Relaxed surfaces of Al2Be13Si13P28 (P1)

Miller indices refer to the conventional cell with roughly a = 7.3 Å, b = 6.3 Å, c = 21.3 Å, alpha = 84.1°, beta = 80.1°, gamma = 90.0°. A slab's termination, or an adsorbate's site, needn't be the most stable one. Unless it was free, the lattice is the bulk crystal's, which may come from another functional.

A (100) slab (4 Al, 26 Be, 56 P and 26 Si atoms), relaxed in r2SCAN with the first 54 atoms held:
112
Lattice="6.2893 0 0 -2.1576 21.0854 0 0 0 29.2096" pbc="T T F"
P 3.058 19.94 11.169
P -0.055 11.075 11.342
Si 0.973 20.807 11.292
Be 4.169 11.674 11.499
P 3.106 1.927 11.688
Be 1.046 2.676 11.804
P 4.175 13.83 11.931
Si 2.047 14.565 12.01
P 1.045 4.806 12.105
Si 5.204 5.576 12.307
P 2.011 16.812 12.352
Be -0.048 17.513 12.519
P 5.17 7.739 12.753
Be 3.132 8.421 12.779
P -0.048 19.67 12.952
P 3.136 10.609 13.108
Si 4.156 20.507 13.055
Si 1.004 11.359 13.277
P -0.046 1.639 13.395
Be 4.161 2.317 13.565
P 0.996 13.588 13.747
Be -1.078 14.255 13.806
P 4.176 4.423 13.962
Si 2.076 5.272 14.063
P -1.063 16.443 14.13
Si 3.091 17.154 14.294
P 2.021 7.483 14.41
Be -0.052 8.106 14.568
P 2.998 19.404 14.641
Be 0.97 20.184 14.812
P 0 10.277 14.995
Si 4.159 11.015 15.079
P 3.154 1.231 15.178
Si 1.057 2.077 15.328
P 4.136 13.27 15.429
Be 2.079 13.957 15.591
P 0.999 4.258 15.779
Be 5.191 4.932 15.826
P 2.094 16.108 16.026
P 5.227 7.055 16.124
Si -0.041 16.829 16.106
Si 3.144 7.783 16.355
P 0.049 19.076 16.452
Al 4.137 19.861 16.628
P 3.092 10.022 16.8
Be 1.022 10.734 16.88
P 0.017 1.059 17.073
Si 4.146 1.749 17.152
P 1.048 12.914 17.197
Si -1.088 13.62 17.384
P 4.143 3.945 17.494
Be 2.084 4.629 17.661
P -1.119 15.859 17.829
Be 3.1 16.528 17.912
P 3.068 20.668 7.2
P -1.362 17.17 7.298
Si 3.226 18.562 7.731
Be 3.416 0.381 8.025
P 3.218 2.532 7.969
P 4.316 15.106 8.08
P 1.11 5.615 8.347
Si 1.315 3.535 8.602
P 5.265 8.365 8.762
Be 2.362 15.347 8.845
P 1.891 17.359 8.946
Be 5.48 6.272 9.057
Si -0.207 18.069 9.051
P -0.025 20.321 9.269
Al 4.042 21.08 9.309
P 3.262 11.357 9.459
Si 3.435 9.199 9.594
P 0.011 2.259 9.897
Si 4.163 2.98 9.96
P 1.065 14.129 10.002
Be 1.376 11.951 10.105
Si -1.094 14.96 10.198
P 4.149 5.182 10.326
Be 2.088 5.825 10.435
P 2.135 7.939 10.847
P -1.166 17.132 10.802
Be 3.071 17.8 10.805
Al -0.052 8.763 10.896
P 2.161 6.721 18.074
Al -0.039 7.537 18.171
P 3.071 18.676 18.371
P -0.002 9.849 18.525
Si 0.984 19.525 18.493
Be 4.182 10.435 18.649
P 3.091 0.663 18.835
Be 1.03 1.343 19.036
P 4.075 12.623 19.032
Si 1.965 13.491 19.207
P 1.023 3.495 19.27
Be 0.257 16.487 19.327
Si 5.204 4.289 19.506
P 2.127 15.662 19.648
Si -1.885 19.605 19.895
P 5.156 6.459 19.952
Be 3.097 7.085 20.024
P 0.008 18.492 20.195
P 3.11 9.248 20.263
Be 4.432 1.261 20.364
Si 1.094 10.257 20.467
Be -0.953 12.269 20.666
P 0.036 0.416 20.822
Si 2.306 4.31 20.888
P 1.103 12.443 21.007
P 4.214 3.208 21.208
Be 0.261 7.052 21.385
Si 4.693 10.252 21.388
P 2.118 6.178 21.867
P 0.081 9.07 22.113

A (100) slab (4 Al, 26 Be, 56 P and 26 Si atoms), relaxed in r2SCAN with the first 44 atoms held:
112
Lattice="6.2893 0 0 -2.1576 21.0854 0 0 0 28.0688" pbc="T T F"
P 4.136 14.526 11.22
Be 2.079 15.213 11.382
P 0.999 5.514 11.57
Be 5.191 6.188 11.617
P 2.094 17.364 11.816
P 5.228 8.31 11.914
Si -0.041 18.085 11.897
Si 3.144 9.039 12.146
P 0.049 20.331 12.243
Al 0.005 0.032 12.419
P 3.092 11.278 12.591
Be 1.022 11.989 12.671
P 0.017 2.314 12.864
Si 4.146 3.005 12.943
P 1.048 14.169 12.988
Si -1.088 14.875 13.175
P 4.143 5.2 13.285
Be 2.084 5.884 13.452
P -1.119 17.115 13.62
Be 3.1 17.783 13.703
P 2.167 7.985 13.854
Al -0.023 8.761 13.938
P 3.058 19.94 14.13
P -0.055 11.075 14.303
Si 0.973 20.807 14.254
Be 4.169 11.674 14.46
P 3.106 1.927 14.65
Be 1.046 2.676 14.765
P 4.175 13.83 14.892
Si 2.047 14.565 14.971
P 1.045 4.806 15.067
Si 5.204 5.576 15.268
P 2.011 16.812 15.313
Be -0.048 17.513 15.48
P 5.17 7.739 15.714
Be 3.132 8.421 15.74
P -0.048 19.67 15.913
Si 4.156 20.507 16.016
P 3.136 10.609 16.069
Si 1.004 11.359 16.238
P -0.046 1.639 16.356
Be 4.161 2.317 16.526
P 0.996 13.588 16.708
Be -1.078 14.255 16.767
P 5.277 0.29 6.781
P 3.156 3.363 7.261
P -0.276 11.384 7.368
Si 3.494 1.265 7.502
P 4.307 14.961 7.523
P 1.153 6.191 7.778
Be 4.402 12.823 7.77
Be 1.279 4.015 7.955
P 2.171 17.955 8.083
Si 5.495 7.111 8.262
Si 2.441 15.721 8.275
P 5.224 9.415 8.437
P -0.028 20.951 8.647
Si -0.014 0.666 8.666
Be 0.275 18.814 8.664
Be 3.271 9.756 9.003
P 3.02 11.819 8.974
Si 0.852 12.404 9.09
P -0.039 2.888 9.186
Be 4.189 3.633 9.205
P 0.889 14.676 9.444
Be -1.129 15.493 9.517
P 4.238 5.833 9.656
Si 2.068 6.503 9.807
P -1.051 17.675 9.911
Si 3.097 18.439 10.055
P 1.97 8.706 10.231
Be -0.08 9.411 10.408
P 3.035 20.689 10.398
Be 3.147 0.365 10.569
P 3.182 2.552 10.932
P -0.048 11.503 10.906
Si 4.134 12.286 10.919
Si 1.055 3.321 11.11
P 4.16 4.413 16.86
Si 2.078 5.291 16.999
P -1.052 16.44 17.105
Si 3.125 17.198 17.22
P 1.978 7.486 17.382
Be -0.083 8.109 17.545
P 3.007 19.428 17.671
Be 0.937 20.183 17.88
P -0.02 10.262 17.951
Si 4.113 10.935 18.09
P 3.229 1.281 18.18
Si 1.086 2.004 18.34
P 4.106 13.209 18.411
Be 5.141 4.962 18.636
Be 2.035 13.932 18.574
P 1.079 4.249 18.733
P 1.988 16.121 18.847
P 5.068 7.114 19.08
Si -0.103 17.005 19.099
Si 2.938 7.766 19.413
Al -1.774 20.096 19.359
Be 1.267 10.984 19.481
P 0.227 19.1 19.707
P 3.114 10.003 19.871
Si -0.653 13.779 19.903
P 0.144 1.134 20.185
Si 4.289 1.852 20.187
Be 3.45 15.93 20.212
Be 2.59 4.892 20.285
P 1.219 12.911 20.388
P 4.495 4.089 20.536
Al -0.033 5.908 20.592
P -0.931 15.794 20.855
P 2.069 6.676 21.237

A (101) slab (4 Al, 26 Be, 56 P and 26 Si atoms), relaxed in r2SCAN with the first 53 atoms held:
112
Lattice="6.2893 0 0 -2.1578 21.0863 0 0 0 29.2046" pbc="T T F"
Al 4.137 19.86 11.296
P 0.049 19.061 11.398
Be 3.133 7.793 11.567
P 5.17 7.142 11.774
Si -0.041 16.83 11.836
P 2.094 16.125 12.006
Si 5.205 4.957 12.091
P 1.046 4.164 12.163
Be 2.079 13.955 12.329
P 4.136 13.254 12.41
Be 1.046 2.059 12.603
P 3.106 1.315 12.749
Si 4.159 11.014 12.848
P 0.001 10.292 13.019
Si 0.973 20.192 13.127
P 3.058 19.335 13.306
P 2.021 7.464 13.42
Be -0.052 8.105 13.357
Be 3.1 17.161 13.637
Si 2.076 5.268 13.845
P -1.119 16.505 13.787
P 4.176 4.435 14.039
Si -1.088 14.247 14.13
P 1.048 13.52 14.194
Be 4.161 2.319 14.382
P -0.046 1.624 14.453
Be 1.022 11.362 14.637
P 3.092 10.666 14.804
Si 4.156 20.509 14.887
Si 3.144 8.409 15.146
P -0.048 19.688 15.075
P 5.228 7.645 15.177
Be -0.048 17.511 15.401
P 2.011 16.795 15.482
Be 5.191 5.548 15.619
P 0.999 4.898 15.804
Si 2.047 14.567 15.924
Si 1.058 2.694 16.121
P 4.175 13.848 16.1
P 3.154 1.847 16.268
Be 4.169 11.673 16.427
P -0.055 11.057 16.483
Be 0.97 20.803 16.649
P 2.998 20.012 16.753
Al -0.023 8.757 16.927
P 2.167 7.998 17.111
Si 3.091 17.778 17.193
P -1.063 17.054 17.28
Be 2.084 5.886 17.447
P 4.143 5.186 17.523
Be -1.078 14.885 17.719
Si 4.146 3.005 17.948
P 0.996 14.238 17.89
P 1.129 12.33 7.066
P 3.165 9.403 7.48
P 5.238 6.388 7.812
Si -0.559 13.505 7.786
Be 1.31 10.329 7.869
P 2.116 15.653 8.235
P 1.091 3.684 8.348
Si 3.401 7.434 8.33
Be 0.06 15.517 8.52
Si 2.134 13.462 8.736
Be 5.461 4.523 8.798
P 3.226 0.689 9.03
P 4.16 12.512 8.951
Be 4.136 10.37 9.207
Si 1.329 1.828 9.313
P -0.074 9.782 9.346
P 3.142 18.863 9.421
Al -0.059 7.467 9.676
Be 1.309 19.777 9.826
P 2.119 6.669 9.945
Si 3.007 16.707 10.002
Be 2.078 4.544 10.239
P -1.163 15.853 10.18
P 4.142 3.926 10.374
Be -1.057 13.65 10.568
P 1.047 13.006 10.714
Si 4.168 1.732 10.765
P 0.025 1.078 10.973
Si 1.005 10.753 11.044
P 3.131 9.953 11.138
P 0.014 2.338 18.132
Si 1.002 11.988 18.21
P 3.107 11.16 18.338
P 0.004 20.342 18.432
Al 6.238 0.035 18.472
Be 3.116 8.996 18.807
P 5.159 8.389 18.979
Si -0.055 18.179 19.035
Be 2.412 15.178 19.119
P 2.107 17.356 19.208
Si 5.199 6.197 19.296
P 1.019 5.382 19.361
Si 4.435 12.461 19.52
P 4.296 14.599 19.765
P 3.047 2.558 19.938
Be 1.004 3.287 19.865
Be 0.259 9.421 20.124
Si 2.96 0.323 20.204
P 0.059 11.601 20.212
Be 3.368 18.585 20.407
P 2.853 20.599 20.472
Si 2.302 6.697 20.601
P 2.134 8.793 20.877
P -0.953 18.379 21.132
Be 4.436 3.605 21.16
P 4.209 5.731 21.263
Si 0.13 0.827 21.526
P 0.047 2.925 21.872
P -0.359 20.454 21.916

A (001) slab (2 Al, 13 Be, 28 P and 13 Si atoms), relaxed in r2SCAN with the first 24 atoms held:
56
Lattice="6.2893 0 0 -0.0002 7.2795 0 0 0 32.5307" pbc="T T F"
Be 4.169 0 12.887
Si 1.004 1.806 12.891
Si 4.159 3.641 12.919
Be 1.022 5.463 12.885
P 6.234 7.228 13.504
P 3.092 5.507 13.599
P 3.136 1.769 13.658
P 0 3.685 13.66
Al 6.266 7.269 15.846
Be 3.132 1.823 15.87
Be 6.237 3.64 15.872
Si 3.144 5.455 15.882
P 5.17 1.915 16.547
P 2.021 3.591 16.513
P 2.167 0.04 16.625
P 5.227 5.353 16.639
Be 2.084 0.006 18.764
Si 5.204 1.849 18.754
Si 2.076 3.63 18.751
Be 5.191 5.426 18.781
P 1.045 1.783 19.547
P 0.999 5.496 19.453
P 4.143 7.239 19.466
P 4.176 3.677 19.604
Si 6.233 3.706 6.563
Si 3.12 1.879 7.133
Be 6.202 0.067 7.428
Be 3.127 5.457 7.417
P 5.249 1.916 7.694
P 1.995 3.699 7.668
P 5.218 5.489 7.666
P 2.032 7.273 7.655
Be 5.204 1.839 9.948
Be 2.078 3.632 9.922
Si 5.207 5.463 9.946
Si 2.061 0.002 9.973
P 0.996 1.886 10.601
P 4.134 3.599 10.629
P 4.188 0.059 10.694
P 1.05 5.395 10.684
Si 4.151 0.101 21.666
Be 1.048 1.83 21.717
Si 0.963 5.411 21.69
Be 4.224 3.66 21.85
P 6.27 0.014 22.396
P 3.127 1.913 22.425
P 6.286 3.544 22.518
P 3.045 5.622 22.616
Si 3.384 1.488 24.62
P 2.543 6.546 24.646
Al 0.1 6.869 24.734
Si 0.181 3.356 24.823
Be 3.486 4.786 25.482
P 5.402 1.535 25.611
P 2.239 3.068 25.713
P 5.521 5.049 25.862

A (201) slab (6 Al, 39 Be, 84 P and 39 Si atoms), relaxed in r2SCAN with the first 56 atoms held:
168
Lattice="6.2893 0 0 1.974 41.5387 0 0 0 23.1655" pbc="T T F"
P 6.244 2.294 10.612
Si 2.076 5.987 10.642
P 2.021 8.225 10.602
P 4.136 14.101 10.607
Be 2.079 14.806 10.648
P 6.339 19.996 10.613
P 1.986 26.041 10.611
Al 4.109 29.662 10.64
P 4.076 32.003 10.6
P 6.142 37.828 10.605
Be 4.083 38.548 10.648
Si 0.025 0.05 10.659
Be 4.161 2.991 10.662
P 4.176 5.134 10.689
Be 6.237 8.866 10.651
P 6.29 11.079 10.696
Si 4.159 11.819 10.652
P 2.094 17 10.705
Si 6.248 17.724 10.659
Al 4.137 20.801 10.65
P 4.149 23.126 10.695
Si 1.988 23.82 10.653
Be 6.216 26.744 10.657
P 6.299 28.882 10.691
Be 2.012 32.62 10.651
P 2.017 34.819 10.705
Si 6.179 35.557 10.655
P 4.084 40.748 10.702
Be 3.128 0.036 12.445
P 3.154 2.2 12.438
Si 1.058 3.059 12.44
Be 5.191 5.957 12.438
P 5.228 8.099 12.364
P 1.048 14.056 12.411
P 5.177 25.961 12.434
P 7.268 31.85 12.42
P 3.069 37.773 12.42
P 7.129 40.777 12.412
P 0.999 5.285 12.508
Si 3.144 8.857 12.466
P 3.092 11.139 12.518
Be 1.022 11.854 12.474
Si 5.201 14.783 12.473
P 5.171 17.066 12.524
Be 3.1 17.739 12.49
P 3.058 19.937 12.539
Si 7.263 20.812 12.511
P 7.238 23.053 12.52
Be 5.178 23.811 12.505
Si 3.047 26.754 12.5
Be 7.264 29.638 12.474
Si 5.136 32.617 12.457
P 5.128 34.894 12.535
Be 3.053 35.561 12.478
Si 7.223 38.501 12.459
P 3.012 28.961 12.566
P 6.393 2.429 6.732
P 2.253 8.105 6.833
P 4.238 14.162 6.842
P 6.353 20.046 6.814
P 2.092 25.949 6.786
P 4.233 31.909 6.838
P 6.35 37.82 6.828
P 4.226 5.279 6.915
P 6.292 11.345 6.873
P 2.066 17.101 6.933
P 4.163 23.073 6.919
P 6.246 28.991 6.9
P 2.071 34.881 6.945
P 4.294 40.773 6.874
Al 0.253 0.248 7.334
Al 6.579 9.094 7.314
Si 4.491 3.192 7.434
Be 2.306 6.147 7.406
Be 4.382 12.128 7.429
Be 6.456 18.01 7.427
Si 4.508 20.939 7.386
Be 2.222 23.958 7.41
Si 6.548 26.862 7.406
Be 4.323 29.853 7.395
Be 6.462 35.781 7.435
Si 2.371 14.949 7.477
Si 2.371 32.717 7.475
Si 4.477 38.607 7.461
Be 3.062 8.848 8.721
P 2.973 20.03 8.717
Be 7.21 20.794 8.735
Be 2.98 26.706 8.719
P 3.064 28.846 8.703
Si 3.124 0.017 8.836
Be 0.99 2.997 8.78
P 1.033 5.158 8.804
Si 5.208 5.984 8.842
P 3.119 11.07 8.779
Si 0.984 11.858 8.783
Be 5.137 14.81 8.787
P 5.203 17.003 8.796
Si 3.073 17.757 8.8
P 7.277 22.961 8.812
Si 5.183 23.809 8.771
P 5.077 26.041 8.85
Si 7.277 29.623 8.805
Be 5.099 32.631 8.79
P 5.174 34.809 8.788
Si 3.046 35.562 8.822
Be 7.174 38.5 8.79
P 3.067 2.261 8.861
P 5.131 8.198 8.892
P 0.919 14.122 8.904
P 7.167 31.893 8.867
P 2.97 37.835 8.874
P 7.19 40.695 8.888
P 4.127 40.772 14.247
P 6.298 2.319 14.315
Si 4.155 3.044 14.315
P 4.117 5.268 14.255
P 2.155 8.083 14.319
P 6.162 11.205 14.259
Be 4.103 11.875 14.345
P 4.162 14.05 14.329
Si 2.044 14.824 14.308
P 1.961 17.083 14.26
Be 6.182 17.789 14.344
P 6.233 19.976 14.333
P 4.036 23.041 14.264
P 2.018 25.905 14.331
Si 6.2 26.719 14.317
P 6.1 28.965 14.273
P 4.112 31.825 14.319
Si 1.995 32.603 14.298
P 1.921 34.866 14.256
Be 6.146 35.57 14.344
P 6.211 37.751 14.326
Si 4.085 38.508 14.315
Be 2.055 5.942 14.366
Al 6.247 8.87 14.363
Si 4.131 20.792 14.374
Be 1.957 23.743 14.377
Be 4.014 29.631 14.379
Al 8.181 41.515 14.43
Si 1.352 12.007 15.649
Si 3.494 0.185 15.735
Be 1.28 3.267 15.731
Be 3.375 9.069 15.731
Be 5.448 15.039 15.692
Si 3.446 17.919 15.67
Be 1.205 20.981 15.714
Si 5.517 23.887 15.686
Be 3.267 26.917 15.714
Si 7.592 29.775 15.686
Be 5.378 32.821 15.684
Si 3.406 35.691 15.66
Be 7.456 38.728 15.724
Si 5.546 6.14 15.758
P 3.193 2.313 16.219
P 1.08 14.167 16.201
P 3.118 20.067 16.218
P 5.198 26.017 16.199
P 7.294 31.933 16.185
P 3.093 37.85 16.193
P 1.149 5.254 16.3
P 3.209 11.139 16.258
P 5.309 17.085 16.281
P 7.364 23.005 16.301
P 5.269 34.865 16.284
P 5.219 8.176 16.398
P 3.146 28.931 16.351
P 7.261 40.733 16.449

A (015) slab (6 Al, 39 Be, 84 P and 39 Si atoms), relaxed in r2SCAN with the first 56 atoms held:
168
Lattice="7.2795 0 0 3.638 35.9056 0 0 0 23.203" pbc="T T F"
P 1.869 1.276 10.627
P 5.552 26.95 10.64
Si 7.268 30.748 10.648
P 9.134 32.034 10.598
Si 3.64 35.889 10.603
Be 3.65 0.006 10.66
P 5.426 1.285 10.723
Si 3.647 5.081 10.666
Al 7.278 5.108 10.671
P 5.4 6.496 10.658
Be 3.636 10.27 10.715
P 1.872 11.555 10.677
Si 3.642 15.421 10.729
Be 7.275 15.385 10.732
P 1.758 16.659 10.748
P 5.522 16.662 10.662
Be 3.638 20.519 10.714
Si 7.279 20.545 10.734
P 5.407 21.807 10.745
P 9.145 21.809 10.672
Al 3.627 25.65 10.702
Be 7.277 25.689 10.706
P 8.991 26.956 10.749
Be 3.644 30.75 10.663
P 5.421 32.05 10.702
P 1.887 6.488 10.751
Si 7.287 10.296 10.764
P 5.407 11.546 10.761
P 3.587 19.192 12.411
P 7.229 24.369 12.429
P 3.597 29.476 12.428
Si 9.066 33.273 12.448
P 3.681 34.528 12.419
P 7.237 34.616 12.434
Si 1.859 2.552 12.47
Be 5.433 2.558 12.473
P 3.592 9.006 12.493
P 7.234 14.114 12.497
Be 1.821 17.954 12.53
Si 5.444 17.972 12.524
Be 5.46 23.09 12.547
Si 5.487 28.198 12.46
Be 9.064 28.225 12.475
Be 5.491 33.293 12.456
P 7.24 3.777 12.6
P 3.69 3.867 12.559
Be 1.838 7.725 12.569
Si 5.446 7.736 12.57
P 7.332 8.973 12.589
Be 5.465 12.838 12.556
Si 1.82 12.851 12.557
P 3.692 14.112 12.562
P 7.322 19.236 12.57
Si 9.093 23.087 12.563
P 3.678 24.314 12.605
P 7.315 29.529 12.559
P 1.771 1.368 6.849
P 1.897 11.781 6.77
P 5.451 1.321 6.928
P 1.855 6.495 6.929
P 5.391 6.558 6.872
P 5.383 11.754 6.903
P 5.396 16.762 6.873
P 9.032 21.828 6.859
P 5.399 26.996 6.924
P 5.535 32.243 6.879
P 8.978 32.255 6.861
P 1.827 16.742 6.99
P 5.486 21.805 6.971
P 9.1 26.991 7.008
Be 0.037 0.282 7.431
Al 7.34 10.631 7.433
Al 3.567 31.138 7.391
Be 7.302 31.186 7.407
Si 3.529 0.317 7.486
Be 3.693 5.46 7.45
Si 7.193 5.56 7.484
Si 3.568 10.635 7.476
Be 3.668 15.714 7.485
Si 7.177 15.78 7.493
Si 3.545 20.849 7.474
Be 7.315 20.767 7.467
Be 3.652 25.92 7.482
Si 7.185 25.99 7.521
Be 1.879 2.468 8.762
Si 5.447 2.501 8.799
P 7.355 3.733 8.754
P 3.602 3.824 8.804
Be 5.454 7.647 8.77
Si 1.866 7.674 8.806
Be 5.49 17.905 8.845
Be 9.124 23.001 8.793
Si 5.441 23.067 8.835
P 3.576 24.287 8.783
Be 5.488 28.175 8.822
P 7.228 29.523 8.77
Si 5.472 33.305 8.787
Be 9.083 33.271 8.752
P 3.581 34.581 8.791
P 3.711 8.983 8.918
Be 1.837 12.809 8.858
Si 5.455 12.871 8.906
P 3.576 14.107 8.875
P 7.347 14.078 8.924
Si 1.822 17.964 8.887
P 3.716 19.177 8.914
P 7.227 19.208 8.889
P 7.345 24.292 8.918
Si 9.09 28.218 8.887
P 3.705 29.421 8.932
P 7.333 34.588 8.941
P 7.242 8.897 8.96
P 5.422 1.315 14.292
P 1.892 6.38 14.318
P 5.535 11.511 14.325
P 1.901 16.635 14.311
P 5.57 21.781 14.33
Si 7.267 25.643 14.316
P 5.4 26.918 14.325
P 9.168 26.873 14.261
Si 3.639 30.715 14.305
P 5.53 31.974 14.25
P 9.063 32.026 14.324
Si 7.287 35.819 14.348
P 1.875 1.321 14.37
Be 3.661 5.087 14.413
Si 7.287 5.142 14.433
P 5.404 6.396 14.385
Be 7.302 10.222 14.434
Si 3.647 10.291 14.386
P 1.764 11.529 14.389
Be 3.664 15.355 14.403
Si 7.289 15.427 14.369
P 5.403 16.657 14.368
Al 3.619 20.477 14.422
Be 7.297 20.471 14.433
P 8.982 21.83 14.415
Be 3.666 25.567 14.386
Be 7.318 30.714 14.367
Al 3.648 35.78 14.435
Si 5.339 2.999 15.747
Si 1.723 8.086 15.731
Si 5.36 13.221 15.746
Si 5.387 23.466 15.715
Be 5.496 28.513 15.698
Si 8.992 28.552 15.665
Si 5.41 33.601 15.699
Be 9.139 33.57 15.737
Be 1.868 2.92 15.772
Be 5.493 8.013 15.762
Be 1.847 13.15 15.764
Be 5.475 18.231 15.803
Si 9.05 18.302 15.803
Be 9.08 23.447 15.757
P 7.288 14.19 16.249
P 3.639 29.56 16.206
P 7.305 34.649 16.244
P 7.291 3.916 16.3
P 3.654 9.051 16.252
P 7.228 19.299 16.335
P 3.591 24.471 16.33
P 7.27 24.543 16.262
P 7.226 29.601 16.287
P 3.564 4.012 16.369
P 7.219 9.073 16.361
P 3.576 14.207 16.357
P 3.657 19.193 16.414
P 3.611 34.579 16.445

A (010) slab (4 Al, 26 Be, 56 P and 26 Si atoms), relaxed in r2SCAN with the first 41 atoms held:
112
Lattice="7.2795 0 0 -3.6424 20.8811 0 0 0 26.2091" pbc="T T F"
P 1.758 7.009 10.804
Si -0.012 15.14 10.993
Be 3.643 15.153 10.999
P -0.052 12.909 11.169
P 3.677 13.035 11.303
Si 1.859 0.281 11.428
Be 5.433 0.287 11.424
P -1.774 18.93 11.635
P 1.784 19.018 11.673
Be -0.005 6.369 11.907
Si 3.642 6.384 11.873
P 3.592 4.121 12.072
P 0.052 4.188 12.148
Be -1.82 12.383 12.341
Si 1.812 12.396 12.351
P 1.865 10.121 12.536
P 5.406 10.184 12.574
Si 3.639 18.275 12.748
Be 0.007 18.336 12.757
P 3.596 16.065 12.975
P 0.035 16.206 12.993
Be 1.838 3.558 13.226
Si 5.446 3.564 13.216
P 5.399 1.29 13.358
P 1.887 1.366 13.41
Be 3.637 9.524 13.681
Si -0.002 9.554 13.667
P -0.046 7.282 13.88
P 3.691 7.338 13.913
Si -1.794 15.466 14.104
Be 1.783 15.492 14.088
P -1.728 13.267 14.298
P 1.71 13.365 14.345
Al -0.002 0.619 14.573
Si 3.646 0.602 14.595
P -0.043 19.245 14.756
P 3.68 19.188 14.826
Si 1.82 6.714 15.01
Be 5.465 6.707 15.021
P 1.872 4.441 15.216
P 5.407 4.509 15.265
P 1.908 0.595 6.896
P 5.365 0.543 7.012
P 3.612 6.326 7.431
Be 1.235 2.448 7.478
Si 6.243 2.455 7.463
P -0.005 6.305 7.473
P 4.976 12.402 7.643
Si -0.909 8.204 7.851
Be 4.142 8.226 7.904
Al -3.552 20.696 8.109
Si -0.092 20.851 8.247
Si 4.438 14.337 8.426
P 3.645 18.395 8.37
P -0.078 18.606 8.436
Be -0.597 11.562 8.55
Si 1.859 6.011 8.715
Be 5.371 5.959 8.687
Be 2.186 14.489 8.678
P 1.864 3.751 9.048
P 5.387 3.782 9.057
P 1.045 12.731 9.062
Al 3.315 11.885 9.272
P -0.071 9.642 9.373
P 3.501 9.573 9.425
Be -1.874 18.052 9.562
Si 1.806 18.171 9.552
P -1.864 15.788 9.846
P 1.821 15.944 10.038
Be 3.63 3.11 10.126
Si -0.001 3.165 10.16
P 3.691 0.958 10.318
P -0.037 0.902 10.37
Be 1.737 9.134 10.557
Si 5.37 9.132 10.582
P 5.509 6.893 10.769
Be -0.013 12.665 15.438
Al 3.633 12.675 15.431
P 3.569 10.35 15.587
P -0.023 10.492 15.796
Be -1.781 18.616 15.937
Si 1.774 18.62 15.868
P 1.879 16.382 16.022
P -1.786 16.465 16.233
Be 3.579 3.823 16.346
Si 0.064 3.898 16.405
P 3.598 1.632 16.617
P 0.061 1.64 16.72
Be 1.874 9.935 16.781
Si 5.302 9.831 16.856
P 1.72 7.806 17.035
P 5.455 7.502 17.121
Be 5.465 0.917 17.248
Be 3.6 15.98 17.246
Si 0.14 15.816 17.33
P 0.014 13.509 17.543
P 3.752 13.879 17.563
Si 3.469 6.641 17.708
Be 0.069 6.691 17.739
P 1.738 19.78 17.87
P -1.801 19.558 17.967
Si 1.88 1.085 18.118
Si 2.021 12.699 18.14
Be -1.897 12.717 18.175
P 2.891 4.677 18.405
P 0.621 4.797 18.441
Be 0.056 18.689 18.585
Si 3.536 18.674 18.565
P 2.541 10.718 18.825
P 4.807 10.804 18.852
P 2.932 16.745 19.321
P 0.662 16.815 19.314

A (012) slab (4 Al, 26 Be, 56 P and 26 Si atoms), relaxed in r2SCAN with the first 43 atoms held:
112
Lattice="7.2795 0 0 -3.642 23.2371 0 0 0 25.4265" pbc="T T F"
P 1.711 16.474 10.628
Si -1.836 12.197 10.793
Be 1.821 12.184 10.807
P 3.597 19.487 10.926
P 0.035 19.596 11.018
Be -0.002 15.335 11.186
Al 3.627 15.299 11.2
P -1.773 22.623 11.339
P 1.784 22.677 11.42
Si -1.793 18.375 11.555
Be 1.784 18.405 11.555
P 3.69 2.581 11.828
P -0.039 2.521 11.907
Si 3.639 21.472 11.925
Be 0.008 21.518 11.965
P 1.872 5.664 12.177
P 5.407 5.695 12.255
Si 1.859 1.378 12.367
Be 5.433 1.385 12.367
P -0.046 8.778 12.581
P 3.692 8.807 12.64
Be 3.636 4.548 12.814
Si 0.007 4.593 12.845
P 1.865 11.894 12.977
P 5.407 11.927 13.043
Si 1.82 7.691 13.228
Be 5.465 7.679 13.233
P -0.051 14.979 13.327
P 3.677 15.013 13.507
Si -0.001 10.807 13.626
Be 3.638 10.775 13.62
P 1.854 18.065 13.731
P -1.859 18.128 13.815
Be -1.82 13.905 14.031
Si 1.813 13.911 14.047
P -0.043 21.207 14.139
P 3.681 21.122 14.167
Si -0.012 16.954 14.379
Be 3.643 16.962 14.392
P 5.399 1.189 14.537
P 1.887 1.225 14.622
Be -1.789 20.049 14.78
Si 1.786 20.028 14.782
P 3.495 11.355 6.692
P -0.207 11.532 6.892
P 1.335 14.657 7.148
Be 3.06 13.381 7.237
P -0.378 17.701 7.665
Be 5.259 10.837 7.81
Si 1.732 10.94 7.808
P 1.558 20.873 8
Si -0.298 13.438 8.071
P 4.8 14.318 8.095
P 3.375 17.633 8.239
Si 1.427 16.573 8.323
P -0.099 0.63 8.457
Be -2.117 16.529 8.489
P 3.483 0.753 8.616
Be 3.262 19.723 8.606
P -2.156 20.772 8.664
P 5.339 4.002 8.781
Si -0.184 19.671 8.77
P 1.811 3.993 9.034
Si 1.691 22.836 9.124
Be -1.977 22.87 9.133
P 3.6 7.075 9.251
Al -0.093 2.73 9.457
Si 3.589 2.807 9.546
P 0.033 7.035 9.673
P 5.452 10.15 9.803
Be 1.852 5.939 9.887
P 1.731 10.178 9.903
P 3.758 13.363 9.937
Si 5.4 5.927 9.953
P 0.052 13.313 10.293
Be -0.06 9.023 10.367
Si 3.607 8.978 10.375
P -1.729 16.411 10.603
P 3.558 4.278 15.013
P 0.049 4.244 15.086
Si 0.005 23.186 15.224
Al -3.637 23.213 15.254
P 1.798 7.351 15.51
P 5.5 7.404 15.452
Be -0.031 6.269 15.635
Be 1.823 3.15 15.725
Si 5.417 3.175 15.658
P 3.69 10.333 15.817
P 0.01 10.491 15.868
Be 1.84 9.419 15.977
Si 3.692 6.241 16.054
P -1.695 13.727 16.266
P 1.725 13.686 16.322
Be -0.024 12.537 16.388
Al 3.695 12.517 16.368
P 3.699 16.739 16.612
P 0.006 16.766 16.639
Si 5.516 9.303 16.763
Be 1.856 15.756 16.757
P -1.82 19.892 16.986
Be -0.035 18.805 17.131
P 1.82 19.843 17.052
P 0.007 22.934 17.468
Si -1.788 15.621 17.551
Be 1.83 21.892 17.584
P 3.692 22.877 17.642
Si 3.68 18.695 17.703
Si 0.086 1.845 17.879
Be 3.611 1.768 17.896
P 5.436 2.947 17.884
P 1.884 3.003 17.947
Si -1.71 21.697 18.416
